Relaxed structures from a DFT study of Si at the Σ5 (310)[001] symmetric tilt grain boundary in bcc W

They can include metastable forms and reference structures, such as a clean host or a free molecule. Learned potentials proposed many of the starting structures, and made any amorphous part.

A periodic cell (SiW130), relaxed in r2SCAN with the first 15 atoms held:
131
Lattice="7.9225 5.0106 0 -7.9225 5.0106 0 0 0 26.6772" pbc="T T T"
W -6.338 4.475 0
W -3.169 4.475 0
W 0 4.475 0
W 3.169 4.476 0
W 6.338 4.475 0
W 0.373 1.506 1.23
W -4.381 6.518 1.23
W -1.212 6.517 1.23
W 1.957 6.517 1.23
W 5.126 6.517 1.23
W -0.372 1.506 25.447
W -5.125 6.518 25.447
W -1.957 6.517 25.447
W 1.212 6.517 25.447
W 4.381 6.517 25.447
W -4.468 3.512 2.137
W -1.299 3.512 2.136
W 1.871 3.513 2.136
W 5.04 3.512 2.137
W 0.286 8.523 2.137
W -6.05 5.497 3.15
W -2.88 5.498 3.151
W 0.289 5.497 3.151
W 3.458 5.497 3.152
W 6.626 5.497 3.152
W -2.889 2.508 4.161
W 0.28 2.509 4.158
W 3.449 2.509 4.16
W -1.304 7.52 4.16
W 1.865 7.52 4.161
W -4.484 4.505 5.144
W -1.316 4.507 5.143
W 1.855 4.508 5.144
W 5.025 4.506 5.145
W 0.27 9.516 5.146
W -1.32 1.497 6.139
W 1.849 1.497 6.134
W -2.906 6.509 6.137
W 0.266 6.509 6.137
W 3.436 6.508 6.14
W -2.911 3.5 7.15
W 0.255 3.502 7.141
W 3.429 3.502 7.146
W -1.325 8.515 7.149
W 1.845 8.513 7.153
W 0.251 0.488 8.144
W -4.506 5.498 8.137
W -1.347 5.51 8.137
W 1.834 5.512 8.138
W 5.008 5.503 8.147
W -1.347 2.483 9.128
W 1.819 2.493 9.102
W -2.922 7.505 9.126
W 0.247 7.499 9.135
W 3.419 7.496 9.138
W -6.105 4.493 10.149
W -2.93 4.498 10.147
W 0.197 4.541 10.09
W 3.409 4.517 10.121
W 6.582 4.502 10.15
W 0.21 1.463 11.144
W -4.539 6.468 11.061
W -1.368 6.503 11.179
W 1.828 6.504 11.171
W 4.99 6.486 11.184
W 1.699 3.577 11.923
W -4.447 3.482 12.089
W -1.294 3.485 12.078
W 5.011 3.507 12.076
W 0.288 8.477 12.086
Si 3.168 2.363 13.339
W 3.167 5.44 13.339
W -6.394 5.48 13.321
W -0.017 5.532 13.333
W 6.352 5.533 13.343
W -3.116 5.478 13.354
W -5.063 3.484 14.589
W -1.876 3.466 14.592
W 1.325 3.509 14.601
W -0.294 8.497 14.599
W 4.636 3.579 14.754
W -0.22 1.495 15.498
W -1.799 6.475 15.532
W 1.344 6.489 15.491
W 4.505 6.507 15.505
W -4.971 6.471 15.616
W -6.58 4.5 16.531
W -3.405 4.495 16.528
W -0.247 4.504 16.527
W 2.926 4.518 16.556
W 6.138 4.543 16.587
W -1.833 2.49 17.543
W -0.24 7.496 17.549
W 2.917 7.498 17.539
W 1.335 2.495 17.552
W -3.405 7.505 17.575
W -0.24 0.501 18.54
W -5.003 5.499 18.54
W -1.837 5.5 18.533
W 1.328 5.504 18.53
W 4.502 5.513 18.539
W -3.431 3.503 19.524
W -0.261 3.505 19.528
W 2.908 3.503 19.531
W -1.84 8.514 19.536
W 1.325 8.512 19.527
W -1.852 1.499 20.541
W 1.32 1.498 20.541
W -3.435 6.507 20.543
W -0.266 6.508 20.538
W 2.901 6.509 20.538
W -5.025 4.505 21.533
W -1.858 4.506 21.531
W 1.31 4.507 21.531
W 4.48 4.508 21.533
W -0.271 9.518 21.534
W -3.452 2.509 22.516
W -0.283 2.509 22.519
W 2.887 2.509 22.518
W -1.867 7.519 22.519
W 1.302 7.518 22.517
W -6.628 5.498 23.526
W -3.459 5.497 23.527
W -0.29 5.497 23.525
W 2.879 5.497 23.525
W 6.048 5.497 23.526
W -5.042 3.512 24.542
W -1.873 3.513 24.541
W 1.296 3.512 24.542
W 4.465 3.512 24.542
W -0.288 8.523 24.542

A periodic cell (SiW129), relaxed in r2SCAN with the first 15 atoms held:
130
Lattice="7.9225 5.0106 0 -7.9225 5.0106 0 0 0 26.6772" pbc="T T T"
W -6.338 4.475 0
W -3.169 4.475 0
W 0 4.475 0
W 3.169 4.476 0
W 6.338 4.475 0
W 0.373 1.506 1.23
W -4.381 6.518 1.23
W -1.212 6.517 1.23
W 1.957 6.517 1.23
W 5.126 6.517 1.23
W -0.372 1.506 25.447
W -5.125 6.518 25.447
W -1.957 6.517 25.447
W 1.212 6.517 25.447
W 4.381 6.517 25.447
W -4.459 3.516 2.153
W -1.29 3.516 2.151
W 1.878 3.516 2.152
W 5.047 3.516 2.152
W 0.294 8.528 2.154
W -6.039 5.504 3.167
W -2.87 5.505 3.172
W 0.298 5.504 3.166
W 3.468 5.504 3.17
W 6.637 5.503 3.17
W -2.873 2.516 4.182
W 0.295 2.517 4.184
W 3.465 2.515 4.181
W -1.289 7.527 4.184
W 1.88 7.528 4.182
W -4.464 4.517 5.175
W -1.296 4.516 5.172
W 1.874 4.517 5.173
W 5.044 4.515 5.172
W 0.29 9.526 5.177
W -1.294 1.508 6.172
W 1.873 1.507 6.168
W -2.881 6.523 6.186
W 0.286 6.518 6.168
W 3.458 6.519 6.169
W -2.88 3.515 7.184
W 0.286 3.513 7.19
W 3.456 3.512 7.178
W -1.299 8.527 7.187
W 1.87 8.527 7.189
W 0.282 0.505 8.188
W -4.473 5.519 8.185
W -1.307 5.52 8.183
W 1.857 5.521 8.17
W 5.04 5.521 8.179
W -1.302 2.503 9.176
W 1.863 2.498 9.167
W -2.888 7.526 9.213
W 0.276 7.512 9.178
W 3.454 7.522 9.168
W 3.422 4.545 10.136
W -6.058 4.531 10.186
W -2.886 4.521 10.194
W 0.266 4.535 10.186
W 6.61 4.518 10.208
W 0.275 1.498 11.213
W -4.48 6.517 11.213
W -1.338 6.532 11.224
W 1.853 6.516 11.184
W 5.019 6.484 11.215
Si 4.942 3.607 11.991
W -4.416 3.492 12.102
W -1.226 3.498 12.108
W 1.947 3.53 12.089
W 0.361 8.505 12.118
W 6.312 5.431 13.343
W -6.331 5.521 13.347
W -3.163 5.487 13.327
W -0.014 5.55 13.342
W 3.148 5.564 13.352
W 1.217 3.479 14.549
W 4.461 3.457 14.47
W -5.099 3.485 14.573
W -1.938 3.478 14.566
W -0.31 8.487 14.592
W -0.285 1.469 15.456
W -5.015 6.5 15.454
W -1.847 6.483 15.472
W 1.319 6.48 15.481
W 4.482 6.48 15.478
W -6.618 4.509 16.499
W -3.451 4.503 16.495
W -0.278 4.497 16.492
W 2.904 4.489 16.464
W 6.05 4.492 16.486
W -1.869 2.475 17.504
W 1.304 2.484 17.5
W -3.453 7.494 17.486
W -0.284 7.489 17.514
W 2.887 7.486 17.507
W -0.288 0.486 18.489
W -5.039 5.498 18.491
W -1.872 5.493 18.496
W 1.3 5.494 18.492
W 4.468 5.49 18.488
W -3.459 3.493 19.492
W -0.29 3.494 19.49
W 2.88 3.495 19.485
W -1.876 8.503 19.491
W 1.294 8.507 19.494
W -1.877 1.489 20.506
W 1.292 1.49 20.507
W -3.46 6.501 20.502
W -0.291 6.499 20.508
W 2.877 6.5 20.507
W -5.047 4.501 21.505
W -1.878 4.5 21.505
W 1.291 4.5 21.504
W 4.46 4.5 21.504
W -0.294 9.511 21.503
W -3.469 2.503 22.496
W -0.299 2.504 22.495
W 2.87 2.504 22.494
W -1.884 7.514 22.495
W 1.285 7.514 22.494
W -6.638 5.496 23.509
W -3.469 5.496 23.508
W -0.3 5.495 23.51
W 2.869 5.495 23.509
W 6.038 5.495 23.509
W -5.051 3.512 24.526
W -1.882 3.512 24.527
W 1.287 3.511 24.526
W 4.456 3.511 24.527
W -0.297 8.522 24.526

A periodic cell (SiW129), relaxed in r2SCAN with the first 15 atoms held:
130
Lattice="7.9225 5.0106 0 -7.9225 5.0106 0 0 0 26.6772" pbc="T T T"
W -6.338 4.475 0
W -3.169 4.475 0
W 0 4.475 0
W 3.169 4.476 0
W 6.338 4.475 0
W 0.373 1.506 1.23
W -4.381 6.518 1.23
W -1.212 6.517 1.23
W 1.957 6.517 1.23
W 5.126 6.517 1.23
W -0.372 1.506 25.447
W -5.125 6.518 25.447
W -1.957 6.517 25.447
W 1.212 6.517 25.447
W 4.381 6.517 25.447
W -4.445 3.511 2.15
W -1.276 3.511 2.149
W 5.062 3.512 2.15
W 1.893 3.511 2.15
W 0.309 8.522 2.151
W -6.017 5.496 3.166
W -2.848 5.497 3.165
W 0.32 5.496 3.166
W 3.489 5.496 3.166
W 6.659 5.497 3.165
W -2.841 2.506 4.178
W 0.328 2.505 4.18
W 3.497 2.506 4.18
W -1.256 7.517 4.179
W 1.913 7.517 4.18
W -4.424 4.502 5.169
W -1.254 4.502 5.166
W 1.916 4.505 5.168
W 5.084 4.504 5.167
W 0.33 9.514 5.17
W -1.244 1.49 6.166
W 1.925 1.493 6.166
W -2.829 6.504 6.164
W 0.342 6.506 6.167
W 3.509 6.504 6.169
W -2.823 3.496 7.179
W 0.349 3.496 7.177
W 3.516 3.497 7.183
W -1.24 8.509 7.183
W 1.932 8.511 7.183
W 0.35 0.483 8.18
W -4.406 5.5 8.176
W -1.232 5.496 8.161
W 1.934 5.502 8.179
W 5.096 5.498 8.178
W -1.225 2.477 9.156
W 1.942 2.488 9.166
W -2.817 7.494 9.166
W 0.355 7.499 9.178
W 3.522 7.502 9.178
W -5.969 4.51 10.201
W -2.782 4.5 10.159
W 0.372 4.503 10.171
W 3.526 4.505 10.188
W 6.683 4.511 10.183
W 0.343 1.477 11.189
W -4.373 6.469 11.207
W -1.218 6.485 11.156
W 1.942 6.503 11.203
W 5.088 6.502 11.202
W -1.13 3.469 12.108
W 2.016 3.468 12.116
W 5.176 3.462 12.123
W 0.416 8.505 12.119
W -4.245 3.574 12.162
W 0.033 5.523 13.3
W 3.171 5.524 13.333
W 6.345 5.532 13.34
W -6.367 5.546 13.373
Si -3.566 5.642 13.594
W -2.086 3.617 14.487
W -5.192 3.491 14.576
W 1.165 3.506 14.555
W 4.324 3.489 14.563
W -0.428 8.481 14.551
W -0.355 1.508 15.474
W -1.962 6.487 15.455
W 1.242 6.499 15.481
W 4.424 6.519 15.463
W -5.138 6.514 15.551
W -6.714 4.514 16.511
W -3.554 4.517 16.515
W -0.372 4.525 16.475
W 2.821 4.523 16.498
W 5.983 4.519 16.485
W -1.94 2.506 17.491
W 1.217 2.509 17.518
W -3.515 7.513 17.517
W -0.355 7.51 17.508
W 2.811 7.5 17.513
W -0.355 0.503 18.499
W -5.11 5.511 18.518
W -1.934 5.514 18.499
W 1.233 5.509 18.495
W 4.408 5.512 18.495
W -3.516 3.509 19.494
W -0.35 3.513 19.495
W 2.823 3.513 19.498
W -1.93 8.521 19.496
W 1.236 8.518 19.499
W -1.926 1.504 20.506
W 1.242 1.505 20.513
W -3.509 6.514 20.513
W -0.341 6.514 20.511
W 2.828 6.513 20.51
W -5.086 4.511 21.511
W -1.917 4.511 21.507
W 1.251 4.512 21.507
W 4.421 4.512 21.508
W -0.333 9.523 21.508
W -3.501 2.512 22.499
W -0.333 2.512 22.498
W 2.838 2.513 22.499
W -1.915 7.522 22.498
W 1.253 7.522 22.498
W -6.659 5.501 23.512
W -3.49 5.501 23.511
W -0.322 5.501 23.512
W 2.848 5.502 23.512
W 6.016 5.502 23.51
W -5.064 3.514 24.528
W -1.895 3.514 24.528
W 1.273 3.514 24.527
W 4.442 3.514 24.528
W -0.31 8.524 24.526

A periodic cell (SiW129), relaxed in r2SCAN with the first 15 atoms held:
130
Lattice="7.9225 5.0106 0 -7.9225 5.0106 0 0 0 26.6772" pbc="T T T"
W -6.338 4.475 0
W -3.169 4.475 0
W 0 4.475 0
W 3.169 4.476 0
W 6.338 4.475 0
W 0.373 1.506 1.23
W -4.381 6.518 1.23
W -1.212 6.517 1.23
W 1.957 6.517 1.23
W 5.126 6.517 1.23
W -0.372 1.506 25.447
W -5.125 6.518 25.447
W -1.957 6.517 25.447
W 1.212 6.517 25.447
W 4.381 6.517 25.447
W -4.452 3.511 2.148
W 1.885 3.511 2.149
W -1.283 3.511 2.152
W 5.054 3.512 2.151
W 0.301 8.523 2.151
W -6.03 5.498 3.167
W -2.861 5.497 3.167
W 0.309 5.497 3.166
W 3.477 5.498 3.167
W 6.646 5.496 3.167
W -2.861 2.507 4.18
W 0.308 2.508 4.18
W 3.477 2.508 4.184
W -1.276 7.517 4.18
W 1.892 7.519 4.182
W -4.446 4.504 5.167
W -1.278 4.508 5.177
W 1.889 4.504 5.166
W 5.06 4.504 5.17
W 0.307 9.516 5.171
W -1.275 1.494 6.166
W 1.895 1.494 6.17
W -2.86 6.506 6.164
W 0.311 6.505 6.16
W 3.479 6.503 6.17
W -2.86 3.498 7.175
W 0.311 3.499 7.177
W 3.478 3.497 7.184
W -1.276 8.512 7.18
W 1.895 8.51 7.179
W 0.306 0.496 8.181
W -4.45 5.498 8.177
W -1.276 5.508 8.196
W 1.895 5.495 8.173
W 5.059 5.504 8.177
W 0.322 7.506 9.15
W -1.275 2.478 9.17
W 1.893 2.488 9.168
W -2.866 7.502 9.166
W 3.484 7.498 9.165
W -6.039 4.517 10.181
W -2.872 4.492 10.163
W 0.317 4.499 10.167
W 3.487 4.509 10.19
W 6.654 4.497 10.177
Si -1.276 6.458 11.11
W 0.297 1.498 11.211
W -4.428 6.492 11.198
W 1.85 6.495 11.181
W 5.039 6.486 11.203
W 5.176 3.443 12.121
W -4.403 3.486 12.1
W -1.244 3.544 12.09
W 1.966 3.5 12.11
W 0.362 8.487 12.096
W -6.353 5.504 13.344
W 3.18 5.544 13.327
W 6.336 5.531 13.325
W -0.024 5.629 13.33
W -3.219 5.498 13.376
W 1.191 3.531 14.546
W 4.382 3.499 14.548
W -5.127 3.486 14.569
W -1.957 3.484 14.568
W -0.363 8.514 14.575
W -0.302 1.496 15.473
W -5.061 6.508 15.47
W -1.889 6.51 15.461
W 1.276 6.503 15.482
W 4.451 6.498 15.485
W -6.644 4.521 16.499
W -3.477 4.519 16.495
W -0.315 4.523 16.494
W 2.853 4.518 16.491
W 6.028 4.519 16.498
W -1.895 2.497 17.511
W 1.273 2.5 17.504
W -3.48 7.507 17.503
W -0.31 7.51 17.507
W 2.86 7.509 17.512
W -0.309 0.5 18.498
W -5.063 5.512 18.497
W -1.894 5.51 18.494
W 1.275 5.51 18.497
W 4.444 5.508 18.499
W -3.479 3.508 19.497
W -0.31 3.509 19.494
W 2.859 3.508 19.494
W -1.895 8.518 19.495
W 1.274 8.519 19.496
W -1.895 1.501 20.511
W 1.274 1.501 20.508
W -3.479 6.512 20.509
W -0.31 6.512 20.511
W 2.859 6.511 20.51
W -5.062 4.51 21.508
W -1.893 4.51 21.506
W 1.276 4.509 21.507
W 4.445 4.509 21.507
W -0.309 9.521 21.507
W -3.48 2.511 22.498
W -0.311 2.511 22.498
W 2.858 2.511 22.497
W -1.895 7.521 22.497
W 1.273 7.521 22.497
W -6.646 5.501 23.511
W -3.477 5.5 23.511
W -0.308 5.5 23.511
W 2.861 5.5 23.511
W 6.03 5.5 23.511
W -5.055 3.514 24.528
W -1.887 3.514 24.528
W 1.282 3.514 24.528
W 4.452 3.514 24.528
W -0.302 8.524 24.528

A periodic cell (SiW129), relaxed in r2SCAN with the first 15 atoms held:
130
Lattice="7.9225 5.0106 0 -7.9225 5.0106 0 0 0 26.6772" pbc="T T T"
W -6.338 4.475 0
W -3.169 4.475 0
W 0 4.475 0
W 3.169 4.476 0
W 6.338 4.475 0
W 0.373 1.506 1.23
W -4.381 6.518 1.23
W -1.212 6.517 1.23
W 1.957 6.517 1.23
W 5.126 6.517 1.23
W -0.372 1.506 25.447
W -5.125 6.518 25.447
W -1.957 6.517 25.447
W 1.212 6.517 25.447
W 4.381 6.517 25.447
W -1.285 3.513 2.15
W -4.454 3.514 2.151
W 1.884 3.515 2.151
W 5.053 3.512 2.151
W 0.299 8.523 2.151
W -6.033 5.499 3.169
W -2.862 5.498 3.167
W 0.307 5.498 3.167
W 3.478 5.5 3.171
W 6.644 5.499 3.167
W -2.861 2.507 4.181
W 0.308 2.508 4.181
W 3.479 2.508 4.177
W -1.276 7.522 4.187
W 1.892 7.518 4.178
W -4.449 4.505 5.173
W -1.28 4.506 5.169
W 1.891 4.505 5.174
W 5.059 4.504 5.165
W 0.304 9.515 5.165
W -1.277 1.496 6.164
W 1.893 1.495 6.168
W -2.862 6.507 6.165
W 0.309 6.505 6.163
W 3.477 6.505 6.169
W -2.861 3.507 7.177
W 0.308 3.509 7.178
W 3.477 3.5 7.178
W -1.275 8.515 7.204
W 1.895 8.51 7.177
W 0.32 0.503 8.153
W -4.445 5.506 8.175
W -1.281 5.493 8.18
W 1.885 5.508 8.178
W 5.054 5.508 8.168
W -1.281 2.463 9.178
W 1.887 2.496 9.165
W -2.869 7.497 9.161
W 0.321 7.489 9.15
W 3.482 7.502 9.17
Si 6.669 4.517 10.106
W -6.058 4.518 10.169
W -2.872 4.514 10.177
W 0.313 4.516 10.177
W 3.496 4.516 10.175
W 0.287 1.49 11.181
W -4.453 6.507 11.189
W -1.286 6.515 11.173
W 1.868 6.507 11.2
W 5.041 6.5 11.199
W -4.39 3.498 12.101
W -1.219 3.497 12.106
W 1.955 3.49 12.103
W 5.134 3.506 12.085
W 0.336 8.533 12.082
W -6.362 5.533 13.323
W -3.176 5.545 13.326
W 0.002 5.548 13.327
W 3.168 5.547 13.33
W 6.322 5.55 13.363
W 4.386 3.488 14.534
W -0.369 8.498 14.549
W -5.133 3.494 14.559
W -1.966 3.508 14.564
W 1.209 3.501 14.559
W -0.304 1.491 15.474
W -5.058 6.5 15.474
W -1.887 6.502 15.48
W 1.284 6.498 15.484
W 4.454 6.497 15.479
W -6.647 4.516 16.494
W -3.48 4.516 16.496
W -0.308 4.515 16.496
W 2.864 4.513 16.492
W 6.032 4.513 16.494
W -1.896 2.493 17.509
W 1.275 2.494 17.507
W -3.479 7.504 17.503
W -0.31 7.505 17.506
W 2.86 7.504 17.509
W -0.308 0.495 18.496
W -5.062 5.505 18.497
W -1.893 5.505 18.498
W 1.277 5.505 18.498
W 4.447 5.504 18.496
W -3.478 3.504 19.496
W -0.309 3.504 19.496
W 2.86 3.504 19.495
W -1.894 8.515 19.494
W 1.275 8.514 19.495
W -1.894 1.497 20.51
W 1.275 1.498 20.51
W -3.478 6.508 20.509
W -0.309 6.509 20.509
W 2.86 6.508 20.51
W -5.061 4.507 21.507
W -1.892 4.507 21.507
W 1.277 4.507 21.507
W 4.446 4.507 21.507
W -0.307 9.518 21.507
W -3.479 2.509 22.498
W -0.311 2.509 22.498
W 2.859 2.509 22.497
W -1.895 7.519 22.497
W 1.274 7.519 22.497
W -6.645 5.499 23.511
W -3.477 5.499 23.511
W -0.307 5.499 23.511
W 2.862 5.499 23.511
W 6.031 5.499 23.511
W -5.055 3.513 24.528
W -1.887 3.513 24.527
W 1.283 3.513 24.527
W 4.451 3.513 24.527
W -0.302 8.523 24.528

A periodic cell (SiW130), relaxed in r2SCAN with the first 15 atoms held:
131
Lattice="7.9225 5.0106 0 -7.9225 5.0106 0 0 0 26.6772" pbc="T T T"
W -6.338 4.475 0
W -3.169 4.475 0
W 0 4.475 0
W 3.169 4.476 0
W 6.338 4.475 0
W 0.373 1.506 1.23
W -4.381 6.518 1.23
W -1.212 6.517 1.23
W 1.957 6.517 1.23
W 5.126 6.517 1.23
W -0.372 1.506 25.447
W -5.125 6.518 25.447
W -1.957 6.517 25.447
W 1.212 6.517 25.447
W 4.381 6.517 25.447
W -4.432 3.496 2.135
W -1.263 3.497 2.137
W 1.906 3.498 2.135
W 5.075 3.497 2.135
W 0.321 8.508 2.137
W -5.995 5.475 3.146
W -2.827 5.475 3.148
W 0.341 5.473 3.149
W 3.511 5.474 3.148
W 6.681 5.475 3.146
W -2.809 2.474 4.161
W 0.359 2.476 4.16
W 3.528 2.475 4.158
W -1.223 7.487 4.156
W 1.945 7.485 4.158
W -4.384 4.462 5.137
W -1.216 4.466 5.142
W 1.951 4.466 5.141
W 5.122 4.463 5.136
W 0.37 9.475 5.138
W -1.198 1.448 6.132
W 1.971 1.447 6.132
W -2.78 6.457 6.136
W 0.386 6.454 6.139
W 3.554 6.456 6.139
W -2.765 3.438 7.149
W 3.568 3.449 7.138
W -1.174 8.458 7.139
W 1.99 8.45 7.145
W 0.397 3.444 7.152
W 0.415 0.418 8.126
W -4.329 5.431 8.112
W -1.168 5.437 8.144
W 1.985 5.433 8.141
W 5.162 5.425 8.126
W -1.151 2.417 9.127
W 2.004 2.426 9.107
W -2.722 7.449 9.102
W 0.423 7.418 9.134
W 3.599 7.417 9.125
W -5.858 4.392 10.101
W -2.706 4.403 10.145
W 3.572 4.427 10.136
W 6.791 4.415 10.146
W 0.414 4.419 10.182
W -4.23 6.478 10.996
W 0.481 1.352 11.109
W 5.184 6.348 11.077
W 1.974 6.403 11.144
W -1.162 6.448 11.16
W 5.215 3.5 12.123
W 0.555 8.467 12.135
W -4.103 3.227 12.152
W -1.045 3.34 12.169
W 2.063 3.396 12.156
Si -5.486 5.201 12.558
W -2.99 5.563 13.238
W 0.002 5.53 13.326
W 3.066 5.559 13.387
W 5.987 5.684 13.483
W 0.649 1.014 13.781
W 4.27 3.522 14.574
W -2.009 3.575 14.602
W 1.157 3.583 14.625
W -5.284 3.654 14.556
W -0.528 8.582 14.556
W -5.201 6.579 15.514
W -1.987 6.558 15.497
W 1.177 6.61 15.479
W 4.303 6.611 15.523
W -0.559 1.634 15.787
W -6.805 4.595 16.534
W -3.608 4.599 16.497
W 2.764 4.602 16.539
W -0.409 4.606 16.561
W 5.874 4.557 16.558
W -3.59 7.558 17.537
W -0.419 7.573 17.538
W 2.74 7.589 17.53
W -2.048 2.593 17.609
W 1.187 2.579 17.579
W -5.162 5.568 18.53
W -1.992 5.569 18.531
W 1.183 5.579 18.527
W 4.334 5.568 18.542
W -0.416 0.549 18.581
W -3.583 3.571 19.537
W 2.78 3.56 19.534
W -1.984 8.563 19.531
W 1.182 8.571 19.526
W -0.394 3.569 19.55
W 1.204 1.546 20.546
W -3.553 6.557 20.539
W -0.384 6.558 20.536
W 2.784 6.557 20.539
W -1.971 1.546 20.551
W -5.124 4.546 21.534
W -1.953 4.548 21.536
W 1.22 4.549 21.534
W 4.387 4.547 21.534
W -0.367 9.553 21.543
W -3.531 2.543 22.521
W -0.358 2.54 22.523
W 2.811 2.539 22.519
W -1.944 7.55 22.518
W 1.224 7.551 22.518
W -6.679 5.52 23.527
W -3.51 5.52 23.526
W -0.341 5.52 23.524
W 2.827 5.519 23.526
W 5.997 5.519 23.528
W -5.074 3.524 24.541
W -1.905 3.523 24.541
W 1.265 3.523 24.54
W 4.434 3.523 24.539
W -0.319 8.533 24.543

A slab (SiW130), relaxed in r2SCAN with the first 15 atoms held:
131
Lattice="7.9225 5.0106 0 -7.9225 5.0106 0 0 0 37.97" pbc="T T F"
W -0.352 1.51 18.25
W -5.105 6.521 18.25
W -1.937 6.521 18.25
W 1.232 6.521 18.25
W 4.401 6.521 18.25
W -6.332 4.482 19.484
W -3.163 4.482 19.484
W 0.006 4.482 19.484
W 3.174 4.482 19.484
W 6.343 4.482 19.484
W 0.369 1.511 20.71
W -4.384 6.522 20.71
W -1.216 6.522 20.71
W 1.953 6.522 20.71
W 5.122 6.522 20.71
Si 2.878 2.374 5.686
W 2.878 5.43 6.489
W 6.113 5.449 6.495
W -6.612 5.508 6.46
W -3.477 5.507 6.459
W -0.356 5.451 6.494
W -5.045 3.538 7.292
W -1.885 3.549 7.33
W 1.254 3.544 7.28
W 4.5 3.544 7.281
W -0.284 8.556 7.33
W -0.295 1.512 8.297
W -5.045 6.51 8.311
W -1.874 6.523 8.297
W 1.293 6.514 8.264
W 4.462 6.514 8.264
W -6.629 4.492 9.312
W -3.458 4.491 9.312
W -0.298 4.504 9.337
W 2.879 4.503 9.319
W 6.056 4.505 9.338
W -1.882 2.496 10.315
W 1.291 2.507 10.305
W -3.455 7.517 10.306
W -0.282 7.506 10.315
W 2.879 7.502 10.298
W -0.29 0.504 11.311
W -5.046 5.512 11.306
W -1.879 5.515 11.31
W 1.292 5.512 11.306
W 4.46 5.512 11.306
W -3.466 3.512 12.31
W -0.295 3.511 12.315
W 2.873 3.512 12.312
W -1.88 8.522 12.316
W 1.291 8.522 12.31
W -1.874 1.505 13.318
W 1.297 1.505 13.316
W -3.46 6.516 13.317
W -0.29 6.516 13.319
W 2.879 6.517 13.313
W -5.041 4.515 14.317
W -1.874 4.514 14.317
W 1.297 4.514 14.317
W 4.465 4.514 14.317
W -0.287 9.525 14.317
W -3.462 2.516 15.305
W -0.293 2.516 15.305
W 2.876 2.517 15.304
W -1.877 7.527 15.305
W 1.292 7.527 15.305
W -6.63 5.504 16.317
W -3.46 5.504 16.317
W -0.291 5.504 16.317
W 2.878 5.505 16.315
W 6.046 5.504 16.317
W -5.039 3.517 17.336
W -1.871 3.517 17.336
W 1.299 3.518 17.337
W 4.467 3.518 17.337
W -0.286 8.528 17.336
W -4.455 3.519 21.631
W -1.286 3.519 21.631
W 1.883 3.518 21.631
W 5.052 3.519 21.631
W 0.298 8.529 21.631
W -6.036 5.505 22.649
W -2.867 5.505 22.65
W 0.302 5.505 22.65
W 3.472 5.505 22.65
W 6.641 5.505 22.649
W -2.865 2.516 23.659
W 0.303 2.516 23.659
W 3.472 2.516 23.659
W -1.281 7.526 23.659
W 1.888 7.527 23.659
W -4.453 4.512 24.65
W 1.885 4.512 24.65
W 5.054 4.512 24.65
W 0.301 9.523 24.65
W -1.284 4.512 24.65
W -1.285 1.504 25.647
W 1.885 1.504 25.647
W -2.869 6.515 25.647
W 0.3 6.515 25.647
W 3.469 6.515 25.647
W -2.865 3.506 26.655
W 0.304 3.506 26.655
W 3.473 3.506 26.655
W -1.28 8.516 26.655
W 1.889 8.516 26.655
W 0.305 0.489 27.657
W -4.449 5.499 27.657
W -1.28 5.499 27.657
W 1.889 5.499 27.657
W 5.058 5.499 27.657
W -1.281 2.496 28.641
W 1.888 2.496 28.641
W -2.866 7.506 28.641
W 0.303 7.506 28.641
W 3.472 7.506 28.641
W -6.038 4.518 29.682
W -2.869 4.518 29.682
W 0.3 4.518 29.682
W 3.469 4.518 29.682
W 6.638 4.518 29.682
W 0.299 1.548 30.656
W -4.454 6.559 30.656
W -1.285 6.559 30.657
W 1.884 6.559 30.656
W 5.053 6.559 30.656
W -4.45 3.433 31.466
W -1.281 3.433 31.466
W 1.888 3.433 31.466
W 5.057 3.433 31.466
W 0.304 8.444 31.466
